Relaxed structures: R-3m HgIn(01-12) on Im-3m Fe(110)

2 cells of HgIn(01-12) on 6 of Fe(110), with [01-1-1] along [1-1-1]; the film is strained by +2.7% and −4.7% in the plane and +1.3% along its normal. The learned potential PET-MAD placed the film on the substrate, for up to three pairs of terminations. DFT then relaxed up to 6 Å on each side of the interface, with the rest of the substrate held and the rest of the film rigid, and the same atoms of each slab alone.

The interface (36 Fe, 10 Hg and 10 In atoms), relaxed in r2SCAN+rVV10:
56
Lattice="-4.9449 0 0 0 -6.9932 0 0 0 38.4" pbc="T T F"
Fe -4.121 -5.828 7.157
Fe -1.648 -5.828 7.157
Fe -2.472 -3.497 7.157
Fe 0 -3.497 7.157
Fe -3.297 -1.165 7.157
Fe -0.824 -1.165 7.157
Fe -3.297 -4.662 9.175
Fe -0.824 -4.662 9.175
Fe -4.121 -2.331 9.175
Fe -1.648 -2.331 9.175
Fe -2.472 0 9.175
Fe 0 0 9.175
Fe -4.121 -5.828 11.194
Fe -1.648 -5.828 11.194
Fe -2.472 -3.497 11.194
Fe 0 -3.497 11.194
Fe -3.297 -1.165 11.194
Fe -0.824 -1.165 11.194
Fe -3.296 -4.662 13.211
Fe -0.82 -4.657 13.206
Fe -4.121 -2.34 13.204
Fe -1.647 -2.336 13.21
Fe -4.944 -0.001 13.204
Fe -2.471 0.001 13.194
Fe -4.125 -5.829 15.233
Fe -1.642 -5.823 15.183
Fe -4.938 -3.499 15.227
Fe -2.47 -3.501 15.249
Fe -3.303 -1.18 15.174
Fe -0.814 -1.168 15.228
Fe -2.48 -0.022 17.056
Fe -0.894 -4.668 17.207
Fe -4.029 -2.324 17.23
Fe -0.003 -6.981 17.342
Fe -3.345 -4.713 17.312
Fe -1.567 -2.285 17.279
In -2.436 -6.636 19.634
In -2.514 -3.266 19.61
Hg -0.068 -1.51 19.645
Hg -4.902 -4.969 19.691
Hg -3.236 -6.669 22.43
In -0.775 -4.898 22.427
Hg -3.219 -3.149 22.438
In -0.77 -1.413 22.41
In -4.483 -6.477 25.151
Hg -2.011 -4.729 25.151
In -4.483 -2.98 25.151
Hg -2.011 -1.232 25.151
In -2.945 -4.731 27.973
In -2.945 -1.234 27.973
Hg -0.444 -6.482 28.057
Hg -0.444 -2.986 28.057
In -1.913 -6.487 30.747
In -1.913 -2.991 30.747
Hg -4.384 -4.741 31.064
Hg -4.384 -1.244 31.064

The strained slab of R-3m HgIn(01-12) alone (10 Hg and 10 In atoms), relaxed in r2SCAN+rVV10:
20
Lattice="-4.9449 0 0 0 -6.9932 0 0 0 25.6" pbc="T T F"
Hg -3.601 -4.689 6.747
Hg -3.601 -1.192 6.747
In -1.157 -6.438 7.151
In -1.157 -2.941 7.151
In -0.291 -4.706 9.862
In -0.291 -1.209 9.862
Hg -2.784 -6.451 9.957
Hg -2.784 -2.954 9.957
In -3.644 -6.476 12.809
Hg -1.172 -4.728 12.809
In -3.644 -2.979 12.809
Hg -1.172 -1.231 12.809
In -2.107 -4.73 15.631
In -2.107 -1.233 15.631
Hg -4.55 -6.481 15.715
Hg -4.55 -2.985 15.715
In -1.075 -6.486 18.405
In -1.075 -2.99 18.405
Hg -3.545 -4.74 18.722
Hg -3.545 -1.243 18.722
